Relaxed surfaces of Pd16B3 (C2/c)

Miller indices refer to the conventional cell with roughly a = 16.2 Å, b = 8.1 Å, c = 9.0 Å, beta = 116.7°. A slab's termination, or an adsorbate's site, needn't be the most stable one. Unless it was free, the lattice is the bulk crystal's, which may come from another functional.

A (001) slab with H added as an adsorbate (12 B, 1 H and 64 Pd atoms), relaxed in r2SCAN with the first 38 atoms held:
77
Lattice="8.1084 0 0 4.0542 8.1013 0 0 0 28.4524" pbc="T T F"
Pd 3.051 1.021 5.929
Pd 3.089 5.05 5.917
Pd 5.078 7.122 5.949
Pd 7.042 1.042 5.952
B 0.948 1.101 5.953
Pd 9.13 3.096 5.961
Pd 7.071 5.022 5.958
B 7.169 7.032 5.958
Pd 9.174 7.064 5.958
Pd 5.064 3.033 6.057
Pd 5.064 1.004 7.91
Pd 3.04 2.999 7.948
Pd 7.101 3.049 7.914
B 3.044 5.063 7.938
Pd 9.09 5.066 7.945
Pd 11.147 7.133 7.936
Pd 1.001 1.032 8.007
Pd 5.11 5.076 7.951
Pd 7.105 7.095 8.008
Pd 5.062 7.097 9.912
Pd 2.968 1.015 9.965
B 5.001 0.957 9.97
Pd 7.116 1.002 9.972
Pd 5.046 3.066 9.96
B 7.162 3.111 9.962
Pd 9.194 3.053 9.967
Pd 3.046 5.072 10.02
Pd 7.095 5.14 9.965
Pd 9.122 7.029 9.967
Pd 3.049 3.042 11.937
Pd 9.117 5.078 11.935
Pd 5.062 1.018 12.019
Pd 1.019 1.058 11.978
Pd 7.103 3.054 12.017
Pd 5.073 5.038 11.976
B 5.067 7.099 11.977
Pd 7.128 7.099 11.977
Pd 11.112 7.099 11.977
Pd 7.1 1.021 13.929
Pd 3.039 0.951 13.99
B 3.107 2.982 13.991
Pd 5.139 3.044 13.989
Pd 9.1 3.03 14
Pd 3.063 5.093 13.984
Pd 7.018 5.082 13.998
B 9.053 5.136 13.986
Pd 5.066 7.098 14.047
Pd 9.12 7.165 13.99
Pd 1.052 1.018 15.992
Pd 5.029 1.024 15.994
B 7.093 1.026 15.991
Pd 3.057 3.047 16.037
Pd 7.084 3.088 15.997
Pd 5.058 5.075 15.978
Pd 9.112 5.092 16.04
Pd 7.103 7.098 15.978
Pd 11.145 7.065 15.991
Pd 9.123 3.047 17.92
Pd 3.042 1.094 18.021
Pd 5.07 2.985 18.021
B 4.997 5.021 18.049
Pd 7.113 5.046 18.043
Pd 2.966 5.067 18.019
Pd 5.046 7.134 18.014
Pd 9.201 7.11 18.023
B 7.168 7.156 18.044
Pd 7.094 1.029 18.051
Pd 1.006 1.017 19.999
Pd 5.083 1.024 19.966
Pd 3.059 3.037 19.994
Pd 7.081 3.046 20.004
B 9.121 3.051 19.981
Pd 9.139 5.084 20.009
Pd 11.152 7.106 19.971
Pd 5.035 5.093 20.058
Pd 7.118 7.131 20.055
H 6.148 0.07 20.871

A (001) slab with H added as an adsorbate (12 B, 1 H and 64 Pd atoms), relaxed in r2SCAN with the first 38 atoms held:
77
Lattice="8.1084 0 0 4.0542 8.1013 0 0 0 28.4524" pbc="T T F"
Pd 7.078 3.053 5.947
Pd 5.03 5.107 5.905
Pd 7.123 7.139 5.91
Pd 1 1.017 5.955
Pd 5.093 1.021 6.018
Pd 3.059 3.037 5.953
B 9.124 3.058 5.961
Pd 9.145 5.098 5.954
Pd 11.131 7.125 6.022
Pd 7.099 1.039 7.899
Pd 3.046 1.096 7.934
Pd 5.068 2.986 7.927
B 5.002 5.017 7.919
Pd 2.97 5.069 7.94
Pd 7.116 5.054 7.917
Pd 5.043 7.131 7.939
Pd 9.194 7.112 7.946
B 7.159 7.165 7.927
Pd 9.119 3.049 8.021
Pd 3.046 3.046 9.912
Pd 9.114 5.082 9.913
Pd 1.05 1.025 9.954
Pd 5.035 1.025 9.954
B 7.096 1.025 9.954
Pd 7.089 3.086 9.953
Pd 5.059 5.07 9.994
Pd 7.1 7.107 9.995
Pd 11.143 7.067 9.955
Pd 5.062 7.101 11.91
Pd 3.04 0.956 11.964
Pd 7.1 1.024 12.019
B 3.108 2.985 11.961
Pd 5.14 3.043 11.965
Pd 9.101 3.03 11.958
Pd 3.062 5.094 11.971
Pd 7.023 5.081 11.964
B 9.055 5.139 11.968
Pd 9.122 7.168 11.965
Pd 5.063 1.021 13.935
Pd 7.102 3.058 13.935
Pd 1.018 1.06 13.973
Pd 3.049 3.045 14.018
Pd 5.069 5.038 13.982
Pd 9.124 5.078 14.021
B 5.068 7.099 13.975
Pd 7.129 7.097 13.977
Pd 11.112 7.098 13.979
Pd 2.97 1.014 15.979
B 5 0.955 15.985
Pd 7.115 1.004 15.979
Pd 5.045 3.065 15.997
B 7.161 3.114 15.991
Pd 9.192 3.06 15.984
Pd 3.048 5.07 15.952
Pd 7.098 5.142 15.985
Pd 9.129 7.029 15.986
Pd 5.055 7.096 16.037
Pd 1.006 1.03 17.944
Pd 7.105 7.094 17.94
Pd 5.067 1.011 18.046
Pd 3.032 2.995 18.012
Pd 7.097 3.052 18.04
B 3.047 5.062 18.028
Pd 5.112 5.083 18.005
Pd 9.092 5.07 18.016
Pd 11.147 7.135 18.015
Pd 5.058 3.041 19.919
Pd 3.064 1.017 20.036
Pd 7.05 1.034 20.015
B 0.981 1.105 20
Pd 9.135 3.095 19.999
Pd 7.07 5.02 20.017
Pd 3.096 5.058 20.045
B 7.179 7.024 19.99
Pd 5.083 7.128 19.997
Pd 9.178 7.058 19.996
H 6.116 2.222 20.902

A (001) slab with H added as an adsorbate (12 B, 1 H and 64 Pd atoms), relaxed in r2SCAN with the first 38 atoms held:
77
Lattice="8.1084 0 0 4.0542 8.1013 0 0 0 28.4524" pbc="T T F"
Pd 7.078 3.053 5.947
Pd 5.03 5.107 5.905
Pd 7.123 7.139 5.91
Pd 1 1.017 5.955
Pd 5.093 1.021 6.018
Pd 3.059 3.037 5.953
B 9.124 3.058 5.961
Pd 9.145 5.098 5.954
Pd 11.131 7.125 6.022
Pd 7.099 1.039 7.899
Pd 3.046 1.096 7.934
Pd 5.068 2.986 7.927
B 5.002 5.017 7.919
Pd 2.97 5.069 7.94
Pd 7.116 5.054 7.917
Pd 5.043 7.131 7.939
Pd 9.194 7.112 7.946
B 7.159 7.165 7.927
Pd 9.119 3.049 8.021
Pd 3.046 3.046 9.912
Pd 9.114 5.082 9.913
Pd 1.05 1.025 9.954
Pd 5.035 1.025 9.954
B 7.096 1.025 9.954
Pd 7.089 3.086 9.953
Pd 5.059 5.07 9.994
Pd 7.1 7.107 9.995
Pd 11.143 7.067 9.955
Pd 5.062 7.101 11.91
Pd 3.04 0.956 11.964
Pd 7.1 1.024 12.019
B 3.108 2.985 11.961
Pd 5.14 3.043 11.965
Pd 9.101 3.03 11.958
Pd 3.062 5.094 11.971
Pd 7.023 5.081 11.964
B 9.055 5.139 11.968
Pd 9.122 7.168 11.965
Pd 5.061 1.02 13.934
Pd 7.104 3.058 13.934
Pd 1.017 1.059 13.974
Pd 3.048 3.045 14.019
Pd 5.067 5.04 13.982
Pd 9.124 5.078 14.021
B 5.067 7.1 13.977
Pd 7.128 7.098 13.981
Pd 11.111 7.098 13.98
Pd 2.962 1.015 15.985
B 4.997 0.954 15.979
Pd 7.117 1.004 15.981
Pd 5.044 3.066 15.996
B 7.158 3.111 15.988
Pd 9.192 3.062 15.987
Pd 3.045 5.075 15.956
Pd 7.096 5.139 15.984
Pd 9.127 7.027 15.99
Pd 5.052 7.092 16.04
Pd 7.09 7.085 17.939
Pd 1 1.039 17.956
Pd 5.058 1.013 18.027
Pd 3.025 3.012 18.004
Pd 7.109 3.06 18.036
B 3.041 5.071 18.036
Pd 5.114 5.07 18.021
Pd 9.084 5.08 18.03
Pd 11.151 7.135 18.022
Pd 5.05 3.016 19.915
Pd 3.057 1.005 20.05
B 0.949 1.108 20.015
Pd 7.04 1.053 20.015
Pd 9.141 3.1 20.006
Pd 7.07 5.009 20.014
B 7.162 7.01 19.987
Pd 5.078 7.131 20.004
Pd 9.164 7.094 20.007
Pd 3.091 5.075 20.052
H 5.015 1.384 20.448

A (001) slab with O added as an adsorbate (12 B, 1 O and 64 Pd atoms), relaxed in r2SCAN with the first 38 atoms held:
77
Lattice="8.1084 0 0 4.0542 8.1013 0 0 0 28.4524" pbc="T T F"
Pd 7.078 3.053 5.947
Pd 5.03 5.107 5.905
Pd 7.123 7.139 5.91
Pd 1 1.017 5.955
Pd 5.093 1.021 6.018
Pd 3.059 3.037 5.953
B 9.124 3.058 5.961
Pd 9.145 5.098 5.954
Pd 11.131 7.125 6.022
Pd 7.099 1.039 7.899
Pd 3.046 1.096 7.934
Pd 5.068 2.986 7.927
B 5.002 5.017 7.919
Pd 2.97 5.069 7.94
Pd 7.116 5.054 7.917
Pd 5.043 7.131 7.939
Pd 9.194 7.112 7.946
B 7.159 7.165 7.927
Pd 9.119 3.049 8.021
Pd 3.046 3.046 9.912
Pd 9.114 5.082 9.913
Pd 1.05 1.025 9.954
Pd 5.035 1.025 9.954
B 7.096 1.025 9.954
Pd 7.089 3.086 9.953
Pd 5.059 5.07 9.994
Pd 7.1 7.107 9.995
Pd 11.143 7.067 9.955
Pd 5.062 7.101 11.91
Pd 3.04 0.956 11.964
Pd 7.1 1.024 12.019
B 3.108 2.985 11.961
Pd 5.14 3.043 11.965
Pd 9.101 3.03 11.958
Pd 3.062 5.094 11.971
Pd 7.023 5.081 11.964
B 9.055 5.139 11.968
Pd 9.122 7.168 11.965
Pd 5.064 1.014 13.928
Pd 7.103 3.046 13.934
Pd 1.017 1.056 13.971
Pd 3.052 3.033 14.019
Pd 5.073 5.034 13.986
Pd 9.125 5.055 14.019
B 5.07 7.096 13.979
Pd 7.133 7.09 13.978
Pd 11.114 7.09 13.979
Pd 3.053 5.052 15.944
B 5.004 0.937 15.972
Pd 2.965 1.001 15.983
Pd 7.123 0.983 15.998
Pd 5.048 3.039 15.996
Pd 9.202 3.032 15.998
B 7.163 3.089 15.983
Pd 7.105 5.121 15.974
Pd 9.137 7.006 15.973
Pd 5.064 7.096 16.042
Pd 7.104 7.081 17.913
Pd 1.033 1.027 18.007
Pd 5.044 0.961 18.028
Pd 3.046 2.959 18.025
Pd 7.126 3.028 18.026
B 3.064 5.022 18.02
Pd 5.131 5.046 17.985
Pd 9.1 5.038 18.008
Pd 11.17 7.097 17.99
Pd 7.073 0.977 19.885
Pd 5.117 2.998 19.876
Pd 3.13 0.978 20.035
Pd 9.116 3.167 19.952
Pd 3.138 5.022 20.034
Pd 7.065 5.044 19.973
Pd 9.207 7.016 19.976
Pd 5.076 7.123 19.969
B 7.191 7.054 19.958
B 0.795 0.929 20.806
O 1.388 1.725 21.615

A (001) slab with O added as an adsorbate (12 B, 1 O and 64 Pd atoms), relaxed in r2SCAN with the first 38 atoms held:
77
Lattice="8.1084 0 0 4.0542 8.1013 0 0 0 28.4524" pbc="T T F"
Pd 3.051 1.021 5.929
Pd 3.089 5.05 5.917
Pd 5.078 7.122 5.949
Pd 7.042 1.042 5.952
B 0.948 1.101 5.953
Pd 9.13 3.096 5.961
Pd 7.071 5.022 5.958
B 7.169 7.032 5.958
Pd 9.174 7.064 5.958
Pd 5.064 3.033 6.057
Pd 5.064 1.004 7.91
Pd 3.04 2.999 7.948
Pd 7.101 3.049 7.914
B 3.044 5.063 7.938
Pd 9.09 5.066 7.945
Pd 11.147 7.133 7.936
Pd 1.001 1.032 8.007
Pd 5.11 5.076 7.951
Pd 7.105 7.095 8.008
Pd 5.062 7.097 9.912
Pd 2.968 1.015 9.965
B 5.001 0.957 9.97
Pd 7.116 1.002 9.972
Pd 5.046 3.066 9.96
B 7.162 3.111 9.962
Pd 9.194 3.053 9.967
Pd 3.046 5.072 10.02
Pd 7.095 5.14 9.965
Pd 9.122 7.029 9.967
Pd 3.049 3.042 11.937
Pd 9.117 5.078 11.935
Pd 5.062 1.018 12.019
Pd 1.019 1.058 11.978
Pd 7.103 3.054 12.017
Pd 5.073 5.038 11.976
B 5.067 7.099 11.977
Pd 7.128 7.099 11.977
Pd 11.112 7.099 11.977
Pd 7.105 1.023 13.921
Pd 3.036 0.956 13.989
B 3.114 2.985 14.002
Pd 5.145 3.043 13.994
Pd 9.1 3.029 13.989
Pd 3.066 5.089 13.983
Pd 7.026 5.079 13.99
B 9.058 5.132 13.996
Pd 5.069 7.101 14.046
Pd 9.119 7.159 13.986
Pd 1.054 1.046 16.001
Pd 5.026 1.031 15.968
B 7.094 1.027 15.974
Pd 7.122 3.093 16.013
Pd 5.07 5.05 15.961
Pd 7.098 7.091 15.958
Pd 11.153 7.066 15.967
Pd 3.003 3.055 16.053
Pd 9.107 5.068 16.057
Pd 3.024 1.093 17.988
Pd 7.121 1.051 18.026
Pd 5.074 2.961 17.972
B 5.011 4.991 18.033
Pd 2.974 5.079 17.994
Pd 5.047 7.107 17.964
Pd 9.205 7.133 17.959
B 7.166 7.151 18.019
Pd 9.096 3.087 18.121
Pd 7.125 5.045 18.078
Pd 1.023 0.976 19.948
Pd 5.051 0.972 19.892
Pd 3.118 3.028 19.945
Pd 11.167 7.189 19.897
Pd 6.845 2.991 20.003
Pd 4.99 5.132 20.039
Pd 9.216 5.343 19.999
Pd 7.1 7.157 20.033
B 9.224 2.989 20.409
O 8.513 3.661 21.279

A (001) slab with O added as an adsorbate (12 B, 1 O and 64 Pd atoms), relaxed in r2SCAN with the first 38 atoms held:
77
Lattice="8.1084 0 0 4.0542 8.1013 0 0 0 28.4524" pbc="T T F"
Pd 7.078 3.053 5.947
Pd 5.03 5.107 5.905
Pd 7.123 7.139 5.91
Pd 1 1.017 5.955
Pd 5.093 1.021 6.018
Pd 3.059 3.037 5.953
B 9.124 3.058 5.961
Pd 9.145 5.098 5.954
Pd 11.131 7.125 6.022
Pd 7.099 1.039 7.899
Pd 3.046 1.096 7.934
Pd 5.068 2.986 7.927
B 5.002 5.017 7.919
Pd 2.97 5.069 7.94
Pd 7.116 5.054 7.917
Pd 5.043 7.131 7.939
Pd 9.194 7.112 7.946
B 7.159 7.165 7.927
Pd 9.119 3.049 8.021
Pd 3.046 3.046 9.912
Pd 9.114 5.082 9.913
Pd 1.05 1.025 9.954
Pd 5.035 1.025 9.954
B 7.096 1.025 9.954
Pd 7.089 3.086 9.953
Pd 5.059 5.07 9.994
Pd 7.1 7.107 9.995
Pd 11.143 7.067 9.955
Pd 5.062 7.101 11.91
Pd 3.04 0.956 11.964
Pd 7.1 1.024 12.019
B 3.108 2.985 11.961
Pd 5.14 3.043 11.965
Pd 9.101 3.03 11.958
Pd 3.062 5.094 11.971
Pd 7.023 5.081 11.964
B 9.055 5.139 11.968
Pd 9.122 7.168 11.965
Pd 5.055 1.021 13.929
Pd 7.1 3.065 13.921
Pd 1.019 1.059 13.974
Pd 3.046 3.043 14.017
Pd 5.067 5.045 13.985
Pd 9.113 5.084 14.022
B 5.06 7.102 13.985
Pd 7.125 7.095 13.973
Pd 11.107 7.103 13.984
Pd 3.037 5.091 15.934
Pd 2.968 0.995 15.987
B 4.997 0.966 15.974
Pd 7.111 1.014 15.955
Pd 5.037 3.073 15.983
B 7.151 3.134 15.966
Pd 9.186 3.064 15.97
Pd 7.089 5.16 16.011
Pd 9.098 7.034 16.001
Pd 5.085 7.097 16.057
Pd 1.003 1.037 17.914
Pd 5.035 0.998 18.03
Pd 3.024 3.024 17.965
Pd 7.075 3.023 18.014
B 3.02 5.092 18.01
Pd 5.097 5.08 17.991
Pd 9.066 5.067 18.013
Pd 11.135 7.161 17.981
Pd 7.12 7.059 18.115
Pd 5.012 3.006 19.871
B 0.926 1.123 19.971
Pd 3.013 1.062 19.978
Pd 7.031 1.087 19.994
Pd 9.125 3.111 19.978
Pd 7.016 4.84 19.981
Pd 3.103 5.035 20.024
Pd 9.339 7.088 19.961
Pd 5.019 7.154 19.964
B 7.085 7.099 20.408
O 7.705 6.465 21.363

A (001) slab (12 B and 64 Pd atoms), relaxed in r2SCAN with the first 38 atoms held:
76
Lattice="8.1084 0 0 4.0542 8.1013 0 0 0 28.4524" pbc="T T F"
Pd 7.078 3.053 5.947
Pd 5.03 5.107 5.905
Pd 7.123 7.139 5.91
Pd 1 1.017 5.955
Pd 5.093 1.021 6.018
Pd 3.059 3.037 5.953
B 9.124 3.058 5.961
Pd 9.145 5.098 5.954
Pd 11.131 7.125 6.022
Pd 7.099 1.039 7.899
Pd 3.046 1.096 7.934
Pd 5.068 2.986 7.927
B 5.002 5.017 7.919
Pd 2.97 5.069 7.94
Pd 7.116 5.054 7.917
Pd 5.043 7.131 7.939
Pd 9.194 7.112 7.946
B 7.159 7.165 7.927
Pd 9.119 3.049 8.021
Pd 3.046 3.046 9.912
Pd 9.114 5.082 9.913
Pd 1.05 1.025 9.954
Pd 5.035 1.025 9.954
B 7.096 1.025 9.954
Pd 7.089 3.086 9.953
Pd 5.059 5.07 9.994
Pd 7.1 7.107 9.995
Pd 11.143 7.067 9.955
Pd 5.062 7.101 11.91
Pd 3.04 0.956 11.964
Pd 7.1 1.024 12.019
B 3.108 2.985 11.961
Pd 5.14 3.043 11.965
Pd 9.101 3.03 11.958
Pd 3.062 5.094 11.971
Pd 7.023 5.081 11.964
B 9.055 5.139 11.968
Pd 9.122 7.168 11.965
Pd 5.062 1.021 13.934
Pd 7.103 3.056 13.935
Pd 1.018 1.058 13.975
Pd 3.05 3.044 14.019
Pd 5.07 5.038 13.984
Pd 9.122 5.075 14.02
B 5.068 7.098 13.977
Pd 7.13 7.097 13.979
Pd 11.113 7.098 13.979
Pd 2.97 1.013 15.98
B 5.001 0.956 15.983
Pd 7.115 1 15.979
Pd 5.046 3.063 15.999
B 7.161 3.109 15.99
Pd 9.196 3.058 15.988
Pd 3.046 5.074 15.95
Pd 7.099 5.137 15.985
Pd 9.129 7.028 15.985
Pd 5.056 7.09 16.043
Pd 1.003 1.032 17.946
Pd 7.104 7.093 17.944
Pd 5.064 0.996 18.045
Pd 3.042 2.996 18.009
Pd 7.105 3.047 18.04
B 3.045 5.063 18.027
Pd 5.113 5.073 18.008
Pd 9.09 5.067 18.015
Pd 11.147 7.133 18.027
Pd 5.069 3.025 19.897
Pd 3.049 1.019 20.026
Pd 7.043 1.041 20.004
B 0.948 1.1 20.002
Pd 9.129 3.096 19.998
Pd 3.096 5.043 20.046
Pd 7.07 5.02 20.003
B 7.171 7.03 19.996
Pd 5.08 7.123 20.007
Pd 9.175 7.059 20.002

A (310) slab with H added as an adsorbate (18 B, 1 H and 96 Pd atoms), relaxed in r2SCAN with the first 58 atoms held:
115
Lattice="9.0086 0 0 -3.6479 14.1511 0 0 0 26.7728" pbc="T T F"
Pd 4.831 3.759 6.046
Pd 3.008 1.704 6.313
Pd 5.763 8.561 6.257
Pd 3.905 6.558 6.526
Pd -2.436 13.646 6.55
Pd 4.858 11.415 6.698
Pd 2.088 4.32 6.764
Pd 0.355 2.109 6.95
Pd 2.999 9.193 6.987
Pd 1.259 6.95 7.134
Pd 3.9 14.144 7.207
B -0.59 14.068 7.25
Pd -0.573 4.803 7.422
Pd 2.098 11.875 7.447
B 3.955 4.78 7.528
Pd 0.319 9.724 7.622
Pd 6.62 2.559 7.711
B 4.874 9.577 7.712
Pd 4.906 0.356 7.949
Pd -1.464 7.42 7.937
Pd -0.563 12.286 8.22
B 3.901 12.409 8.245
Pd 5.833 5.27 8.267
B -0.553 3.062 8.507
Pd -2.296 10.126 8.487
Pd 3.972 2.989 8.594
B 0.386 7.97 8.628
Pd 4.867 7.854 8.844
Pd 2.137 0.858 8.856
Pd 3.031 5.738 9.103
Pd -3.243 12.785 9.063
Pd 1.289 3.517 9.331
Pd 3.943 10.575 9.333
Pd 8.465 1.273 9.573
Pd 2.172 8.395 9.553
Pd 0.341 6.15 9.771
Pd 2.999 13.266 9.859
Pd 1.234 11.027 9.998
Pd 7.532 3.976 10.1
Pd 5.794 1.712 10.27
Pd -0.569 8.861 10.298
Pd 0.322 13.721 10.535
Pd 6.608 6.627 10.574
Pd 4.857 4.444 10.824
Pd -1.528 11.482 10.801
Pd 3.012 2.201 11.104
Pd 5.76 9.304 11.092
Pd -2.361 14.132 11.327
B -0.583 7.07 11.418
Pd 3.942 7.182 11.357
Pd 2.096 4.895 11.611
B 0.322 11.961 11.592
Pd 4.83 12.001 11.625
Pd 0.343 2.735 11.849
B 4.883 2.594 11.855
Pd 2.975 9.765 11.863
Pd 7.52 0.467 12.125
Pd 1.266 7.568 12.148
Pd -0.562 5.299 12.426
B 3.903 5.441 12.419
Pd 2.164 12.422 12.412
Pd 0.311 10.186 12.647
Pd 6.689 3.141 12.668
B 4.818 10.225 12.681
Pd 4.849 0.855 12.921
B 0.361 0.965 12.854
Pd -1.503 8.051 12.95
Pd 5.775 5.831 13.173
Pd -0.618 12.885 13.183
Pd 3.936 3.591 13.451
Pd -2.339 10.704 13.473
Pd 2.181 1.407 13.697
Pd 4.821 8.464 13.737
Pd 2.993 6.328 14.006
Pd -3.295 13.324 13.972
Pd 1.26 4.058 14.166
Pd 3.907 11.163 14.273
Pd 2.14 8.918 14.413
Pd 8.452 1.889 14.505
Pd 0.319 6.758 14.72
Pd 2.973 13.8 14.719
Pd 7.507 4.523 14.947
Pd 1.203 11.617 14.94
Pd 5.766 2.303 15.185
Pd -0.616 9.402 15.207
Pd 3.93 0.188 15.433
Pd 6.649 7.182 15.42
B 8.411 0.068 15.638
Pd 4.815 5.041 15.68
B 0.345 4.957 15.763
Pd -1.561 12.068 15.783
Pd 2.95 2.763 15.994
B 1.245 9.787 16.026
Pd 5.705 9.919 16.045
Pd 1.251 0.612 16.338
Pd 3.89 7.693 16.32
Pd 2.17 5.482 16.567
Pd 4.83 12.467 16.648
B 0.276 12.617 16.566
B 4.813 3.253 16.745
Pd 3.048 10.316 16.833
Pd 0.364 3.228 16.855
B 5.735 8.153 17.018
Pd 7.54 1.07 17.15
Pd 1.261 8.055 17.074
Pd -0.534 5.95 17.349
Pd 2.151 12.993 17.295
Pd 6.714 3.68 17.531
Pd 0.29 10.777 17.577
Pd 4.888 1.476 17.746
Pd -1.433 8.558 17.722
Pd 5.732 6.331 17.95
Pd -0.615 13.624 18.027
Pd 3.934 4.257 18.229
H 7.142 5.231 18.334

A (310) slab with H added as an adsorbate (18 B, 1 H and 96 Pd atoms), relaxed in r2SCAN with the first 58 atoms held:
115
Lattice="9.0086 0 0 -3.6479 14.1511 0 0 0 26.7728" pbc="T T F"
Pd 4.831 3.759 6.046
Pd 3.008 1.704 6.313
Pd 5.763 8.561 6.257
Pd 3.905 6.558 6.526
Pd -2.436 13.646 6.55
Pd 4.858 11.415 6.698
Pd 2.088 4.32 6.764
Pd 0.355 2.109 6.95
Pd 2.999 9.193 6.987
Pd 1.259 6.95 7.134
Pd 3.9 14.144 7.207
B -0.59 14.068 7.25
Pd -0.573 4.803 7.422
Pd 2.098 11.875 7.447
B 3.955 4.78 7.528
Pd 0.319 9.724 7.622
Pd 6.62 2.559 7.711
B 4.874 9.577 7.712
Pd 4.906 0.356 7.949
Pd -1.464 7.42 7.937
Pd -0.563 12.286 8.22
B 3.901 12.409 8.245
Pd 5.833 5.27 8.267
B -0.553 3.062 8.507
Pd -2.296 10.126 8.487
Pd 3.972 2.989 8.594
B 0.386 7.97 8.628
Pd 4.867 7.854 8.844
Pd 2.137 0.858 8.856
Pd 3.031 5.738 9.103
Pd -3.243 12.785 9.063
Pd 1.289 3.517 9.331
Pd 3.943 10.575 9.333
Pd 8.465 1.273 9.573
Pd 2.172 8.395 9.553
Pd 0.341 6.15 9.771
Pd 2.999 13.266 9.859
Pd 1.234 11.027 9.998
Pd 7.532 3.976 10.1
Pd 5.794 1.712 10.27
Pd -0.569 8.861 10.298
Pd 0.322 13.721 10.535
Pd 6.608 6.627 10.574
Pd 4.857 4.444 10.824
Pd -1.528 11.482 10.801
Pd 3.012 2.201 11.104
Pd 5.76 9.304 11.092
Pd -2.361 14.132 11.327
B -0.583 7.07 11.418
Pd 3.942 7.182 11.357
Pd 2.096 4.895 11.611
B 0.322 11.961 11.592
Pd 4.83 12.001 11.625
Pd 0.343 2.735 11.849
B 4.883 2.594 11.855
Pd 2.975 9.765 11.863
Pd 7.52 0.467 12.125
Pd 1.266 7.568 12.148
Pd -0.563 5.298 12.424
B 3.903 5.441 12.418
Pd 2.164 12.421 12.412
Pd 0.312 10.188 12.649
Pd 6.691 3.14 12.66
B 4.818 10.226 12.679
Pd 4.847 0.854 12.918
B 0.362 0.968 12.855
Pd -1.505 8.06 12.945
Pd 5.773 5.836 13.168
Pd -0.617 12.884 13.182
Pd 3.933 3.593 13.451
Pd -2.34 10.707 13.478
Pd 2.186 1.41 13.701
Pd 4.823 8.466 13.738
Pd 2.997 6.333 14.005
Pd -3.29 13.328 13.972
Pd 1.249 4.066 14.176
Pd 3.911 11.161 14.274
Pd 2.146 8.924 14.415
Pd 8.462 1.897 14.509
Pd 0.323 6.771 14.697
Pd 2.984 13.797 14.719
Pd 7.491 4.516 14.942
Pd 1.206 11.622 14.943
Pd 5.775 2.291 15.166
Pd -0.616 9.409 15.21
Pd 3.938 0.186 15.428
Pd 6.654 7.185 15.417
B 8.415 0.074 15.641
Pd 4.826 5.056 15.688
B 0.301 4.985 15.757
Pd -1.556 12.07 15.792
Pd 2.992 2.756 16.013
B 1.248 9.793 16.028
Pd 5.708 9.909 16.055
Pd 1.256 0.615 16.336
Pd 3.884 7.694 16.32
Pd 2.152 5.493 16.566
Pd 4.836 12.47 16.644
B 0.281 12.621 16.574
B 4.893 3.262 16.738
Pd 3.05 10.323 16.833
Pd 0.417 3.266 16.91
B 5.731 8.125 17.025
Pd 7.573 1.109 17.146
Pd 1.24 8.059 17.067
Pd -0.59 5.95 17.32
Pd 2.162 13.006 17.289
H 2.169 3.84 17.436
Pd 6.73 3.732 17.527
Pd 0.295 10.785 17.58
Pd -1.435 8.558 17.726
Pd 4.944 1.487 17.756
Pd 5.768 6.339 17.969
Pd -0.587 13.667 18.02
Pd 3.936 4.23 18.222

A (310) slab with O added as an adsorbate (18 B, 1 O and 96 Pd atoms), relaxed in r2SCAN with the first 58 atoms held:
115
Lattice="9.0086 0 0 -3.6479 14.1511 0 0 0 26.7728" pbc="T T F"
Pd 4.831 3.759 6.046
Pd 3.008 1.704 6.313
Pd 5.763 8.561 6.257
Pd 3.905 6.558 6.526
Pd -2.436 13.646 6.55
Pd 4.858 11.415 6.698
Pd 2.088 4.32 6.764
Pd 0.355 2.109 6.95
Pd 2.999 9.193 6.987
Pd 1.259 6.95 7.134
Pd 3.9 14.144 7.207
B -0.59 14.068 7.25
Pd -0.573 4.803 7.422
Pd 2.098 11.875 7.447
B 3.955 4.78 7.528
Pd 0.319 9.724 7.622
Pd 6.62 2.559 7.711
B 4.874 9.577 7.712
Pd 4.906 0.356 7.949
Pd -1.464 7.42 7.937
Pd -0.563 12.286 8.22
B 3.901 12.409 8.245
Pd 5.833 5.27 8.267
B -0.553 3.062 8.507
Pd -2.296 10.126 8.487
Pd 3.972 2.989 8.594
B 0.386 7.97 8.628
Pd 4.867 7.854 8.844
Pd 2.137 0.858 8.856
Pd 3.031 5.738 9.103
Pd -3.243 12.785 9.063
Pd 1.289 3.517 9.331
Pd 3.943 10.575 9.333
Pd 8.465 1.273 9.573
Pd 2.172 8.395 9.553
Pd 0.341 6.15 9.771
Pd 2.999 13.266 9.859
Pd 1.234 11.027 9.998
Pd 7.532 3.976 10.1
Pd 5.794 1.712 10.27
Pd -0.569 8.861 10.298
Pd 0.322 13.721 10.535
Pd 6.608 6.627 10.574
Pd 4.857 4.444 10.824
Pd -1.528 11.482 10.801
Pd 3.012 2.201 11.104
Pd 5.76 9.304 11.092
Pd -2.361 14.132 11.327
B -0.583 7.07 11.418
Pd 3.942 7.182 11.357
Pd 2.096 4.895 11.611
B 0.322 11.961 11.592
Pd 4.83 12.001 11.625
Pd 0.343 2.735 11.849
B 4.883 2.594 11.855
Pd 2.975 9.765 11.863
Pd 7.52 0.467 12.125
Pd 1.266 7.568 12.148
Pd -0.561 5.296 12.417
B 3.908 5.439 12.421
Pd 2.165 12.419 12.42
Pd 6.689 3.138 12.662
Pd 0.323 10.19 12.651
B 4.818 10.235 12.682
Pd 4.848 0.857 12.926
B 0.363 0.964 12.858
Pd -1.503 8.062 12.942
Pd 5.779 5.838 13.165
Pd -0.605 12.883 13.191
Pd 3.928 3.59 13.45
Pd -2.332 10.713 13.457
Pd 2.177 1.413 13.708
Pd 4.813 8.456 13.706
Pd 2.975 6.321 13.989
Pd -3.297 13.326 13.98
Pd 1.244 4.063 14.182
Pd 3.904 11.143 14.288
Pd 2.141 8.929 14.422
Pd 8.443 1.883 14.504
Pd 0.305 6.773 14.687
Pd 2.971 13.797 14.726
Pd 7.49 4.528 14.933
Pd 1.227 11.612 14.974
Pd 5.751 2.313 15.183
Pd -0.596 9.408 15.2
Pd 3.918 0.187 15.441
Pd 6.619 7.211 15.393
B 8.404 0.056 15.666
Pd 4.819 5.075 15.664
B 0.314 4.998 15.774
Pd -1.565 12.055 15.782
Pd 2.951 2.787 16.021
Pd 5.735 9.836 15.965
B 1.298 9.804 16.07
Pd 3.933 7.666 16.237
Pd 1.24 0.629 16.347
Pd 2.158 5.498 16.548
Pd 4.819 12.436 16.625
B 0.264 12.607 16.58
B 4.824 3.29 16.754
Pd 0.333 3.26 16.851
Pd 1.212 8.045 17.049
Pd 3.083 10.25 16.956
Pd 7.515 1.116 17.126
Pd -0.651 5.985 17.285
Pd 2.138 13.001 17.297
Pd 6.678 3.778 17.519
Pd -1.556 8.574 17.635
Pd 0.245 10.76 17.579
Pd 4.875 1.511 17.751
B 5.274 8.649 17.823
Pd 5.725 6.51 17.885
Pd -0.62 13.643 18.023
Pd 3.987 4.381 18.217
O 4.513 9.4 18.529
